Relaxed structures from a DFT study of an O vacancy near the interface of orthorhombic Hf0.5Zr0.5O2(100) on amorphous SiO2

They can include metastable forms and reference structures, such as a clean host or a free molecule. Learned potentials proposed many of the starting structures, and made any amorphous part.

A reaction's end (H2Hf25O173Si37Zr25), relaxed in r2SCAN under constraints:
262
Lattice="11.3069 0 0 0.0483 11.343 0 0 0 25.8547" pbc="T T T"
O 11.186 10.283 0.018
O 6.729 1.078 0.153
O 2.876 6.014 0.167
O 4.944 7.655 0.223
O 7.263 8.848 0.245
O 9.305 1.9 0.286
O 0.34 6.789 0.311
O 4.87 4.121 0.399
O 2.444 10.925 0.364
Zr 2.422 1.854 0.946
Zr 9.11 4.136 0.943
Hf 1.089 4.98 0.933
Hf 3.555 9.305 1.049
Zr 11.296 8.621 1.179
Zr 4.647 5.845 1.297
Zr 6.833 10.702 1.265
Hf 10.467 0.625 1.429
Hf 5.911 2.788 1.358
Hf 8.233 7.411 1.394
O 8.798 10.752 1.729
O 4.251 1.604 1.771
O 10.917 3.697 1.817
O 6.6 6.204 1.847
O 1.864 8.452 1.867
O 7.691 3.334 2.425
O 2.03 3.429 2.432
O 5.322 10.1 2.402
O 0.941 1.106 2.451
O 8.901 5.624 2.577
O 9.916 7.942 2.551
O 6.484 1.037 2.738
O 3.217 5.602 2.672
O 4.163 7.934 2.655
O 11.042 10.251 2.672
O 0.706 6.135 2.928
O 5.291 4.041 3.001
O 7.485 8.687 2.959
O 3.013 10.738 3.024
O 9.789 1.63 3.104
Zr 4.6 0.522 3.618
Zr 0.265 2.872 3.612
Zr 7.063 5.135 3.65
Zr 2.425 7.345 3.617
Zr 9.272 9.715 3.714
Hf 7.949 1.832 4.014
Hf 3.432 4.097 4.024
Hf 10.313 6.318 4.009
Hf 5.651 8.607 3.963
Hf 1.259 10.901 3.975
O 3.495 2.002 4.454
O 10.333 4.255 4.507
O 5.823 6.548 4.461
O 1.239 8.811 4.481
O 8.087 11.117 4.517
O 0.51 1.302 5.026
O 9.572 8.11 5.048
O 5.062 10.357 5.041
O 7.295 3.577 5.059
O 2.755 5.835 5.13
O 1.683 3.574 5.235
O 8.475 5.848 5.216
O 6.178 1.317 5.329
O 3.948 8.101 5.263
O 10.713 10.405 5.254
O 4.684 4.27 5.718
O 0.188 6.537 5.713
O 6.961 8.829 5.676
O 2.471 11.096 5.717
O 9.163 2.037 5.753
Zr 2.312 1.818 6.287
Zr 9.111 4.107 6.299
Zr 4.57 6.37 6.296
Zr 0.082 8.652 6.265
Zr 6.852 10.911 6.288
Hf 10.363 0.652 6.596
Hf 8.13 7.445 6.589
Hf 3.651 9.693 6.626
Hf 5.866 2.902 6.663
Hf 1.373 5.158 6.663
O 6.436 6.244 7.102
O 1.935 8.568 7.106
O 4.14 1.762 7.198
O 10.954 3.994 7.163
O 8.675 10.854 7.16
O 0.821 1.159 7.597
O 9.901 7.975 7.634
O 7.631 3.457 7.72
O 3.152 5.674 7.705
O 5.416 10.255 7.7
O 8.796 5.714 7.848
O 11.024 10.251 7.8
O 4.273 8.005 7.882
O 6.525 1.184 7.97
O 1.998 3.413 7.952
O 0.76 6.284 8.347
O 7.516 8.561 8.332
O 9.769 1.774 8.42
O 5.249 3.977 8.43
O 3.064 10.851 8.371
Zr 6.95 5.259 8.917
Zr 2.483 7.461 8.92
Zr 9.22 9.754 8.886
Zr 4.749 0.662 8.97
Zr 0.177 2.918 8.952
Hf 1.198 10.871 9.113
Hf 10.224 6.47 9.194
Hf 7.937 1.944 9.338
Hf 5.703 8.728 9.303
Hf 3.437 4.071 9.354
O 1.181 8.831 9.566
O 5.693 6.641 9.687
O 10.344 4.402 9.845
O 8.229 11.281 9.94
O 3.532 1.982 10.008
O 0.625 1.26 10.126
O 9.642 8.19 10.227
O 2.74 5.833 10.271
O 10.692 10.443 10.348
O 7.309 3.727 10.407
O 8.432 6.007 10.403
O 5.068 10.488 10.35
O 6.191 1.479 10.619
O 1.616 3.562 10.65
O 3.923 8.248 10.554
O 7.027 8.982 10.943
O 0.087 6.615 11.031
O 9.16 2.212 11.135
O 4.667 4.319 11.073
O 2.167 10.833 11.089
Zr 2.174 1.566 11.518
Zr 9.042 4.297 11.497
Zr 4.445 6.433 11.481
Zr 0.219 8.764 11.454
Hf 10.04 0.446 11.691
Zr 6.799 10.986 11.68
Hf 8.261 7.592 11.844
Hf 1.206 5.243 11.861
Hf 5.929 3.055 12.084
O 6.4 6.383 12.149
Hf 3.506 9.682 12.137
O 10.865 3.962 12.499
O 0.282 1.488 12.649
H 1.68 7.913 12.551
O 8.512 11.125 12.605
O 3.504 0.779 12.905
O 2.935 5.862 12.85
O 9.864 8.248 12.882
O 8.804 5.823 12.993
O 11.034 10.355 12.973
O 6.113 1.269 13.122
O 7.467 3.82 13.227
H 1.102 7.587 13.17
O 4.628 7.734 13.194
O 5.286 10.34 13.152
O 1.925 3.211 13.28
Si 0.289 2.886 13.447
O 4.521 3.315 13.544
O 7.309 8.287 13.541
Si 6.123 7.24 13.57
Si 4.857 0.467 13.784
O 0.789 5.597 13.9
O 2.61 9.674 13.945
Si 10.327 9.311 14.023
Si 7.835 5.165 14.146
Si 3.186 3.442 14.394
Si 2.256 6.026 14.388
O 6.504 6.019 14.616
O 11.034 2.702 14.899
O 0.25 8.736 14.899
Si 1.857 8.882 15.118
O 9.2 9.649 15.142
O 2.996 4.83 15.187
O 2.462 7.372 15.232
O 4.786 0.641 15.406
O 2.865 2.282 15.48
O 8.722 4.983 15.48
O 0.384 0.303 15.967
Si 11.067 1.763 16.215
Si 4.119 1.788 16.375
O 9.525 7.365 16.438
O 5.057 3.124 16.522
O 9.518 1.549 16.624
Si 9.254 8.962 16.626
O 1.879 9.591 16.598
Si 9.425 5.778 16.718
O 10.818 5.017 17.06
Si 0.619 10.482 17.106
O 0.546 2.624 17.337
O 7.499 3.074 17.295
O 7.84 9.172 17.447
O 10.525 9.669 17.379
Si 6.039 3.578 17.732
O 3.698 1.359 17.883
Si 8.69 2.167 17.863
Si 11.081 3.812 18.128
O 6.093 5.156 18.126
O 8.632 5.575 18.096
O 0.967 11.276 18.479
O 8.039 0.958 18.702
O 9.723 3.102 18.704
Si 7.113 8.925 18.905
O 5.567 2.749 19.036
Si 7.333 5.809 18.988
O 5.498 9.085 19.193
Si 4.271 1.836 19.346
O 0.663 4.328 19.346
O 7.314 7.38 19.289
O 1.294 6.904 19.689
O 7.843 9.95 19.925
Si 0.355 10.945 19.941
Si 8.479 0.068 19.975
O 10.112 11.297 19.988
O 4.745 0.532 20.146
O 0.544 9.365 20.098
O 3.301 2.649 20.379
O 7.469 5.055 20.403
Si 1.171 5.437 20.371
O 3.098 8.744 20.393
Si 1.566 8.238 20.574
Si 4.706 8.8 20.605
O 2.64 5.091 20.913
O 1.016 0.435 21.115
O 5.088 4.349 21.193
O 8.048 0.86 21.293
O 5.196 7.439 21.344
Si 3.576 3.897 21.418
Si 4.711 0.16 21.727
Si 6.591 4.606 21.68
O 0.193 5.528 21.664
O 5.076 9.931 21.713
O 1.117 7.933 22.106
O 7.24 3.246 22.239
O 3.281 0.431 22.37
Si 7.272 1.653 22.43
Si 1.705 0.657 22.545
O 5.781 1.044 22.552
O 6.507 5.758 22.821
Si 0.472 6.623 22.833
Si 5.472 7.009 22.886
O 3.385 3.667 23.017
O 1.4 2.137 23.131
O 4.097 6.663 23.65
O 10.415 6.791 23.677
O 6.179 8.206 23.744
O 1.236 10.93 23.661
O 8.113 1.41 23.793
O 1.622 6.191 23.867
Si 2.509 2.854 24.119
Si 2.835 6.939 24.663
O 3.306 1.735 24.954
O 2.666 8.473 25.147
Si 5.882 8.678 25.244
Si 1.14 11.113 25.249
Si 7.928 1.918 25.288
Si 10.192 6.458 25.264
O 1.871 3.595 25.47
O 10.683 4.807 25.511
O 7.433 3.421 25.639
O 5.209 10.107 25.62
O 0.593 1.238 25.774
O 8.642 5.914 25.808
O 9.685 8.003 25.851

A reaction's end (H2Hf25O173Si37Zr25), relaxed in r2SCAN:
262
Lattice="11.3069 0 0 0.0483 11.343 0 0 0 25.8547" pbc="T T T"
O 9.678 7.995 0.002
O 11.182 10.275 0.027
O 6.725 1.067 0.162
O 2.871 6.008 0.167
O 4.939 7.648 0.226
O 7.256 8.842 0.248
O 9.299 1.887 0.287
O 0.335 6.783 0.318
O 4.865 4.112 0.403
O 2.44 10.92 0.374
Zr 9.105 4.126 0.946
Hf 1.085 4.974 0.944
Zr 2.415 1.846 0.955
Hf 3.547 9.296 1.057
Zr 11.286 8.612 1.188
Zr 4.638 5.837 1.3
Zr 6.825 10.692 1.278
Hf 10.46 0.615 1.437
Hf 5.903 2.778 1.363
Hf 8.222 7.402 1.397
O 8.792 10.742 1.738
O 4.244 1.595 1.781
O 10.911 3.687 1.822
O 6.592 6.194 1.851
O 1.853 8.447 1.877
O 7.683 3.323 2.431
O 2.021 3.416 2.44
O 5.31 10.091 2.412
O 0.932 1.094 2.463
O 8.892 5.614 2.577
O 9.902 7.933 2.557
O 6.476 1.026 2.748
O 3.201 5.59 2.669
O 4.154 7.922 2.658
O 11.033 10.24 2.685
O 0.693 6.128 2.936
O 5.28 4.034 3.003
O 7.471 8.681 2.962
O 3.003 10.727 3.037
O 9.78 1.619 3.111
Zr 4.59 0.512 3.629
Zr 0.255 2.859 3.621
Zr 2.416 7.335 3.622
Zr 7.053 5.122 3.651
Zr 9.262 9.705 3.723
Hf 7.942 1.817 4.023
Hf 3.42 4.085 4.026
Hf 10.297 6.308 4.014
Hf 5.637 8.602 3.969
Hf 1.249 10.89 3.989
O 3.487 1.992 4.465
O 10.317 4.245 4.507
O 5.809 6.54 4.462
O 1.231 8.796 4.5
O 8.078 11.103 4.527
O 0.502 1.292 5.041
O 7.286 3.562 5.063
O 2.74 5.821 5.127
O 9.558 8.1 5.053
O 5.051 10.349 5.054
O 1.669 3.565 5.234
O 8.456 5.839 5.212
O 6.176 1.302 5.343
O 3.929 8.093 5.268
O 10.705 10.39 5.272
O 4.675 4.257 5.72
O 0.168 6.525 5.728
O 6.945 8.823 5.677
O 2.46 11.082 5.728
O 9.16 2.017 5.76
Zr 2.302 1.809 6.299
Zr 9.094 4.088 6.296
Zr 4.562 6.357 6.285
Zr 0.064 8.639 6.276
Zr 6.849 10.9 6.307
Hf 10.362 0.638 6.62
Hf 8.105 7.439 6.588
Hf 3.641 9.691 6.637
Hf 5.853 2.882 6.674
Hf 1.354 5.143 6.664
O 6.412 6.245 7.107
O 1.913 8.557 7.148
O 4.135 1.733 7.204
O 10.945 3.978 7.15
O 8.68 10.834 7.169
O 0.827 1.13 7.621
O 9.873 7.96 7.635
O 7.618 3.439 7.729
O 3.134 5.673 7.696
O 5.405 10.25 7.71
O 8.748 5.694 7.821
O 11.04 10.212 7.834
O 1.994 3.402 7.93
O 4.272 8.001 7.881
O 6.525 1.167 7.997
O 7.495 8.571 8.332
O 9.767 1.739 8.418
O 5.23 3.97 8.421
O 0.736 6.259 8.385
O 3.056 10.815 8.385
Zr 6.914 5.239 8.922
Zr 2.51 7.435 8.896
Zr 9.228 9.75 8.903
Zr 4.745 0.648 8.993
Zr 0.173 2.9 8.951
Hf 10.157 6.413 9.155
Hf 1.203 10.838 9.175
Hf 5.7 8.73 9.317
Hf 7.949 1.955 9.366
Hf 3.418 4.062 9.353
O 10.223 4.319 9.749
O 5.659 6.653 9.682
O 1.212 8.747 9.712
O 3.538 2.011 9.99
O 8.29 11.292 9.972
O 0.602 1.236 10.14
O 9.6 8.168 10.219
O 2.749 5.827 10.253
O 7.302 3.719 10.425
O 8.347 6.001 10.374
O 10.733 10.355 10.377
O 5.084 10.476 10.368
O 6.195 1.467 10.633
O 1.581 3.583 10.614
O 3.829 8.254 10.602
O 7.034 8.989 10.937
O 2.313 10.949 11.041
O 4.673 4.33 11.056
O 10.997 6.397 11.087
O 9.173 2.223 11.16
Zr 2.184 1.613 11.509
Zr 9.073 4.322 11.489
Zr 4.452 6.447 11.473
Zr 0.173 8.501 11.474
Hf 10.066 0.42 11.666
Zr 6.826 11 11.701
H 1.591 7.268 11.774
Hf 8.256 7.579 11.829
Hf 1.219 5.366 11.86
Hf 5.929 3.081 12.093
O 6.391 6.431 12.153
Hf 3.536 9.767 12.221
H 1.854 8.893 12.286
O 10.866 4.021 12.544
O 0.297 1.505 12.634
O 8.531 11.137 12.614
O 3.548 0.844 12.9
O 3.062 5.825 12.885
O 9.897 8.222 12.892
O 11.028 10.362 12.943
O 8.779 5.853 12.997
O 6.155 1.323 13.148
O 7.439 3.863 13.236
O 4.637 7.837 13.153
O 5.327 10.409 13.177
O 1.908 3.284 13.274
Si 0.286 2.899 13.427
O 7.325 8.338 13.522
O 4.516 3.367 13.565
Si 6.117 7.315 13.561
Si 4.888 0.54 13.805
O 0.833 5.91 13.803
Si 10.39 9.322 14.008
Si 7.802 5.208 14.145
O 2.802 9.858 14.103
Si 3.164 3.504 14.393
Si 2.323 6.124 14.358
O 6.482 6.091 14.613
O 0.403 8.702 14.71
O 11.061 2.708 14.893
Si 1.961 8.952 15.119
O 2.895 4.87 15.211
O 2.614 7.461 15.187
O 9.289 9.631 15.151
O 4.81 0.714 15.424
O 2.859 2.329 15.473
O 8.682 5.014 15.485
O 0.376 0.299 15.979
Si 11.07 1.769 16.208
Si 4.111 1.853 16.377
O 9.568 7.36 16.438
O 5.037 3.195 16.543
O 9.513 1.575 16.605
Si 9.28 8.949 16.637
O 1.854 9.578 16.628
Si 9.423 5.776 16.718
O 10.809 4.995 17.037
Si 0.619 10.494 17.132
O 0.546 2.616 17.342
O 7.491 3.092 17.297
O 7.857 9.156 17.442
O 10.54 9.658 17.395
Si 6.038 3.61 17.747
O 3.686 1.408 17.881
Si 8.685 2.181 17.85
Si 11.08 3.809 18.124
O 6.107 5.184 18.15
O 8.649 5.593 18.111
O 0.965 11.291 18.5
O 8.041 0.964 18.684
O 9.72 3.105 18.702
Si 7.12 8.928 18.904
O 5.569 2.77 19.046
Si 7.353 5.825 19.011
O 5.5 9.07 19.179
Si 4.267 1.86 19.347
O 0.659 4.34 19.337
O 7.344 7.395 19.32
O 1.286 6.911 19.69
O 7.828 9.973 19.915
Si 8.471 0.086 19.967
Si 0.347 10.954 19.958
O 10.103 11.299 19.991
O 4.733 0.542 20.132
O 0.544 9.375 20.113
O 3.303 2.663 20.392
O 7.48 5.061 20.422
Si 1.164 5.444 20.371
O 3.097 8.744 20.388
Si 1.565 8.242 20.579
Si 4.707 8.799 20.595
O 2.632 5.099 20.921
O 0.995 0.448 21.134
O 5.085 4.37 21.204
O 8.04 0.888 21.279
O 5.193 7.443 21.343
Si 3.574 3.911 21.43
Si 4.704 0.164 21.712
Si 6.59 4.618 21.694
O 0.183 5.532 21.661
O 5.079 9.937 21.692
O 1.117 7.932 22.11
O 7.229 3.256 22.259
O 3.275 0.424 22.362
Si 7.262 1.66 22.43
O 5.771 1.049 22.54
Si 1.702 0.658 22.557
O 6.507 5.772 22.832
Si 0.466 6.621 22.835
Si 5.465 7.018 22.889
O 3.384 3.674 23.029
O 1.403 2.139 23.144
O 4.089 6.668 23.649
O 10.411 6.786 23.682
O 6.164 8.22 23.745
O 1.237 10.929 23.671
O 8.099 1.401 23.794
O 1.616 6.187 23.869
Si 2.512 2.855 24.131
Si 2.828 6.936 24.666
O 3.308 1.734 24.964
O 2.658 8.469 25.154
Si 7.921 1.906 25.291
Si 10.188 6.451 25.27
Si 5.873 8.677 25.251
Si 1.136 11.106 25.259
O 1.869 3.59 25.483
O 10.68 4.801 25.518
O 7.427 3.409 25.643
O 5.2 10.103 25.634
O 0.588 1.231 25.783
O 8.636 5.906 25.811

A reaction's end (Hf25O173Si37Zr25), relaxed in r2SCAN:
260
Lattice="11.3069 0 0 0.0483 11.343 0 0 0 25.8547" pbc="T T T"
O 9.683 7.994 0.006
O 11.185 10.273 0.03
O 6.729 1.068 0.163
O 2.873 6.007 0.169
O 4.942 7.65 0.228
O 7.261 8.84 0.25
O 9.304 1.888 0.288
O 0.339 6.782 0.318
O 4.87 4.113 0.406
O 2.443 10.919 0.373
Hf 1.089 4.974 0.946
Zr 2.419 1.846 0.955
Zr 9.109 4.126 0.95
Hf 3.553 9.298 1.059
Zr 11.293 8.611 1.19
Zr 4.644 5.838 1.301
Zr 6.831 10.692 1.276
Hf 10.464 0.616 1.438
Hf 5.909 2.779 1.366
Hf 8.229 7.403 1.401
O 8.798 10.742 1.738
O 4.25 1.594 1.777
O 10.915 3.689 1.826
O 6.597 6.196 1.855
O 1.861 8.445 1.878
O 7.689 3.324 2.433
O 2.028 3.418 2.441
O 5.316 10.089 2.407
O 0.938 1.095 2.461
O 8.897 5.614 2.584
O 9.911 7.932 2.559
O 6.482 1.026 2.749
O 3.21 5.59 2.673
O 4.16 7.922 2.661
O 11.039 10.241 2.686
O 0.702 6.127 2.935
O 5.289 4.032 3.007
O 7.481 8.684 2.962
O 3.009 10.728 3.032
O 9.786 1.622 3.112
Zr 4.596 0.512 3.626
Zr 0.263 2.861 3.622
Zr 2.423 7.334 3.625
Zr 7.061 5.123 3.657
Zr 9.27 9.705 3.725
Hf 7.948 1.821 4.025
Hf 3.43 4.086 4.029
Hf 10.309 6.307 4.017
Hf 5.648 8.597 3.967
Hf 1.257 10.892 3.987
O 3.494 1.992 4.461
O 10.333 4.247 4.517
O 5.821 6.538 4.467
O 1.242 8.802 4.497
O 8.09 11.108 4.527
O 0.508 1.292 5.036
O 5.062 10.345 5.042
O 7.294 3.565 5.067
O 2.755 5.822 5.132
O 9.572 8.1 5.056
O 1.68 3.564 5.24
O 8.473 5.837 5.224
O 6.183 1.303 5.344
O 3.943 8.091 5.269
O 10.713 10.395 5.274
O 4.685 4.258 5.724
O 0.188 6.529 5.72
O 6.964 8.819 5.674
O 2.472 11.087 5.726
O 9.167 2.027 5.762
Zr 2.309 1.81 6.297
Zr 9.111 4.095 6.31
Zr 4.574 6.356 6.298
Zr 0.077 8.642 6.276
Zr 6.856 10.896 6.298
Hf 10.363 0.645 6.617
Hf 8.127 7.436 6.596
Hf 3.65 9.685 6.628
Hf 5.863 2.888 6.673
Hf 1.369 5.146 6.668
O 6.436 6.235 7.108
O 1.927 8.565 7.136
O 4.139 1.747 7.202
O 10.953 3.987 7.174
O 8.679 10.852 7.177
O 0.823 1.142 7.607
O 9.897 7.966 7.642
O 7.629 3.447 7.73
O 3.148 5.665 7.705
O 5.407 10.246 7.685
O 11.032 10.231 7.83
O 8.792 5.706 7.858
O 4.276 7.99 7.879
O 6.531 1.171 7.995
O 1.995 3.401 7.95
O 7.509 8.575 8.323
O 9.766 1.778 8.435
O 5.246 3.963 8.433
O 0.757 6.277 8.354
O 3.063 10.826 8.39
Zr 6.952 5.238 8.924
Zr 2.493 7.442 8.909
Zr 9.22 9.751 8.905
Zr 4.75 0.649 8.983
Zr 0.178 2.912 8.971
Hf 1.205 10.851 9.138
Hf 10.22 6.464 9.202
Hf 5.707 8.722 9.296
Hf 7.933 1.945 9.366
Hf 3.431 4.038 9.359
O 1.191 8.794 9.641
O 5.702 6.63 9.685
O 10.342 4.404 9.858
O 3.521 1.963 10.006
O 8.29 11.299 9.989
O 0.625 1.235 10.121
O 9.603 8.18 10.226
O 2.747 5.812 10.262
O 5.106 10.469 10.311
O 7.307 3.722 10.425
O 8.425 6 10.415
O 10.714 10.404 10.377
O 3.891 8.214 10.544
O 1.608 3.554 10.648
O 6.189 1.467 10.652
O 7.029 8.979 10.936
O 0.065 6.644 11.038
O 4.671 4.298 11.067
O 2.172 10.805 11.14
O 9.172 2.233 11.159
Zr 2.161 1.569 11.534
Zr 9.046 4.307 11.517
Zr 4.463 6.411 11.46
Zr 0.232 8.754 11.489
Hf 9.996 0.435 11.68
Zr 6.751 10.974 11.714
Hf 8.264 7.595 11.833
Hf 1.248 5.312 11.854
Hf 5.909 3.058 12.135
O 6.403 6.407 12.153
Hf 3.4 9.538 12.192
O 10.872 4.04 12.542
O 0.255 1.516 12.626
O 8.481 11.13 12.623
O 3.037 5.794 12.865
O 9.912 8.235 12.863
O 3.479 0.964 12.952
O 8.791 5.849 13.011
O 11.012 10.373 12.976
O 5.199 10.383 13.128
O 6.087 1.282 13.165
O 7.453 3.846 13.247
O 4.623 7.773 13.161
O 1.893 3.283 13.289
Si 0.274 2.905 13.431
O 7.304 8.334 13.521
O 4.529 3.417 13.601
Si 6.119 7.285 13.559
Si 4.797 0.498 13.797
O 0.817 5.926 13.773
Si 10.345 9.306 14.02
O 2.663 9.813 14.038
Si 7.815 5.196 14.157
Si 2.3 6.127 14.342
Si 3.156 3.508 14.405
O 6.494 6.075 14.62
O 0.323 8.68 14.769
O 11.031 2.711 14.89
Si 1.892 8.922 15.12
O 9.231 9.621 15.147
O 2.869 4.88 15.207
O 2.579 7.451 15.198
O 4.743 0.663 15.424
O 2.845 2.341 15.49
O 8.692 4.999 15.497
O 0.363 0.303 15.97
Si 11.056 1.771 16.205
Si 4.091 1.826 16.381
O 5.042 3.153 16.54
O 9.538 7.359 16.452
O 9.504 1.566 16.61
Si 9.248 8.95 16.639
O 1.828 9.578 16.62
Si 9.416 5.774 16.733
O 10.807 5.005 17.057
Si 0.595 10.496 17.124
O 0.537 2.619 17.334
O 7.488 3.083 17.307
O 7.829 9.158 17.446
O 10.509 9.67 17.385
Si 6.03 3.589 17.748
O 3.671 1.393 17.89
Si 8.681 2.17 17.86
Si 11.076 3.805 18.13
O 6.093 5.166 18.145
O 8.636 5.58 18.119
O 0.94 11.295 18.492
O 8.038 0.953 18.692
O 9.718 3.096 18.708
Si 7.099 8.921 18.909
Si 7.334 5.812 19.009
O 5.558 2.757 19.05
O 5.483 9.069 19.188
O 0.656 4.323 19.348
O 7.319 7.384 19.31
Si 4.257 1.848 19.352
O 1.273 6.899 19.69
O 7.816 9.959 19.922
Si 8.461 0.071 19.976
Si 0.338 10.947 19.956
O 10.092 11.282 20.007
O 4.729 0.536 20.142
O 0.543 9.368 20.095
O 3.293 2.655 20.395
O 7.467 5.053 20.422
Si 1.159 5.434 20.375
O 3.088 8.728 20.395
Si 1.553 8.232 20.576
Si 4.695 8.791 20.605
O 2.63 5.096 20.92
O 0.992 0.437 21.132
O 5.078 4.362 21.207
O 8.028 0.874 21.286
O 5.192 7.436 21.348
Si 3.567 3.905 21.431
Si 4.697 0.158 21.722
Si 6.582 4.608 21.696
O 0.182 5.522 21.669
O 5.062 9.928 21.704
O 1.097 7.931 22.106
O 7.22 3.245 22.259
O 3.268 0.427 22.366
Si 7.255 1.651 22.436
Si 1.695 0.655 22.557
O 5.767 1.036 22.555
O 6.503 5.762 22.835
Si 0.461 6.618 22.837
Si 5.466 7.011 22.893
O 3.374 3.672 23.029
O 1.393 2.135 23.144
O 4.09 6.665 23.654
O 10.407 6.781 23.685
O 6.17 8.211 23.747
O 1.233 10.925 23.671
O 8.101 1.4 23.796
O 1.616 6.192 23.869
Si 2.504 2.851 24.13
Si 2.828 6.937 24.668
O 3.303 1.731 24.961
O 2.66 8.47 25.157
Si 7.925 1.907 25.293
Si 10.19 6.449 25.273
Si 5.878 8.675 25.252
Si 1.138 11.104 25.26
O 1.868 3.588 25.483
O 10.682 4.8 25.521
O 7.432 3.41 25.646
O 5.206 10.103 25.63
O 0.59 1.23 25.784
O 8.639 5.905 25.816
